Relaxed structures from a DFT study of the aqueous oxidation of the Si-H bond of Si-H on the dimer of a nine-atom cage cut from Si(100) and capped with H (a cluster model of silicon) by HO2⁻; 3 further explicit waters, multistep oxidation

They can include metastable forms and fragments. Learned potentials proposed many of the starting structures.

The reactants' complex (21 H, 5 O and 9 Si atoms, charge -1, singlet), relaxed in B3LYP-D4 in a continuum of water:
35
pbc="F F F"
Si 0.3 -1.028 -1.585
Si -0.706 0.662 -2.878
Si -3.031 0.336 -2.925
Si -3.569 0.628 -0.654
Si -2.959 -1.399 0.371
Si -0.634 -1.129 0.572
Si -0.585 0.984 1.593
Si -1.986 2.205 0.149
H -2.603 3.407 0.775
Si -0.624 2.695 -1.706
O 3.187 -0.638 1.457
O 4.571 -0.706 1.933
O 1.845 -0.999 3.699
O 3.298 1.482 -0.099
O 2.878 -3.095 0.531
H 0.098 -2.342 -2.259
H 1.762 -0.778 -1.508
H -0.083 0.723 -4.23
H -3.436 -1.005 -3.427
H -3.673 1.37 -3.783
H -4.985 1.023 -0.417
H -3.355 -2.577 -0.447
H -3.572 -1.54 1.721
H 0.009 -2.205 1.376
H -1.157 0.891 2.965
H 0.768 1.592 1.68
H 0.751 3.083 -1.287
H -1.186 3.792 -2.542
H 4.625 0.04 2.553
H 1.138 -1.628 3.496
H 2.328 -0.868 2.824
H 3.205 0.668 0.491
H 2.413 1.874 -0.124
H 2.975 -2.153 0.875
H 1.992 -3.365 0.81

The products' complex (21 H, 5 O and 9 Si atoms, charge -1, singlet), relaxed in B3LYP-D4 in a continuum of water:
35
pbc="F F F"
Si 3.162 -1.826 -1.796
Si 1.733 -0.282 -2.846
Si -0.441 -1.165 -2.917
Si -0.94 -1.284 -0.623
Si 0.155 -3.232 0.106
Si 2.354 -2.439 0.325
Si 1.947 -0.513 1.608
Si 0.206 0.552 0.406
H -2.201 0.833 3.882
Si 1.358 1.542 -1.412
O -2.219 0.306 3.07
O -0.756 1.542 1.251
O 0.346 3.725 2.279
O -4.47 0.795 1.46
O -2.839 2.485 -0.092
H 4.522 -1.23 -1.658
H 3.299 -3.041 -2.649
H 2.278 0.089 -4.184
H -1.339 -0.21 -3.627
H -0.535 -2.479 -3.611
H -2.406 -1.306 -0.35
H 0.02 -4.375 -0.84
H -0.345 -3.682 1.437
H 3.287 -3.413 0.962
H 1.513 -0.932 2.974
H 3.162 0.336 1.77
H 0.51 2.543 -2.125
H 2.619 2.232 -1.017
H -1.631 0.8 2.421
H 0.241 4.408 1.6
H -0.073 2.906 1.881
H -4.005 1.395 0.836
H -3.763 0.565 2.104
H -2.023 2.147 0.387
H -2.723 2.206 -1.013

An intermediate (21 H, 5 O and 9 Si atoms, charge -1, singlet), relaxed in B3LYP-D4 in a continuum of water:
35
pbc="F F F"
Si -1.576 -0.21 3.522
Si -1.404 1.134 1.602
Si 0.876 1.39 1.105
Si 1.495 -0.803 0.52
Si 1.691 -1.901 2.587
Si -0.555 -2.287 3.137
Si -1.198 -3.112 1.034
Si -0.425 -1.511 -0.743
H -0.546 -2.599 -1.763
Si -2.224 -0.071 -0.249
O 0.333 -0.373 -2.031
O -0.444 -0.291 -3.268
O 2.586 0.844 -2.815
O -1.016 2.372 -3.239
O 1.521 3.342 -2.93
H -3.018 -0.407 3.854
H -0.964 0.485 4.693
H -2.106 2.433 1.828
H 1.055 2.335 -0.033
H 1.644 1.941 2.26
H 2.793 -0.795 -0.22
H 2.41 -3.203 2.458
H 2.458 -1.076 3.564
H -0.706 -3.158 4.342
H -2.656 -3.477 1.063
H -0.505 -4.446 0.948
H -2.607 0.909 -1.309
H -3.48 -0.78 0.133
H 1.796 0.341 -2.474
H 3.272 0.722 -2.142
H 1.992 2.468 -2.896
H -0.705 0.668 -3.27
H -1.503 2.557 -2.422
H -0.126 2.789 -3.112
H 1.844 3.773 -3.736
